Relaxed crystal structures

Cu3SbTe3 (R-3), relaxed in r2SCAN+rVV10:
{"group": "R-3", "cell": {"a": 7.368, "c": 21.598}, "sites": [["Cu", "18f", -0.0569, 0.34, 0.3712], ["Sb", "6c", 0, 0, 0.1392], ["Te", "18f", 0.0279, 0.7012, 0.4149]]}

BiCu3Te3 (R-3), relaxed in r2SCAN+rVV10:
{"group": "R-3", "cell": {"a": 7.38, "c": 21.857}, "sites": [["Cu", "18f", -0.0477, 0.3438, 0.3693], ["Bi", "6c", 0, 0, 0.1503], ["Te", "18f", 0.0231, 0.6988, 0.4148]]}
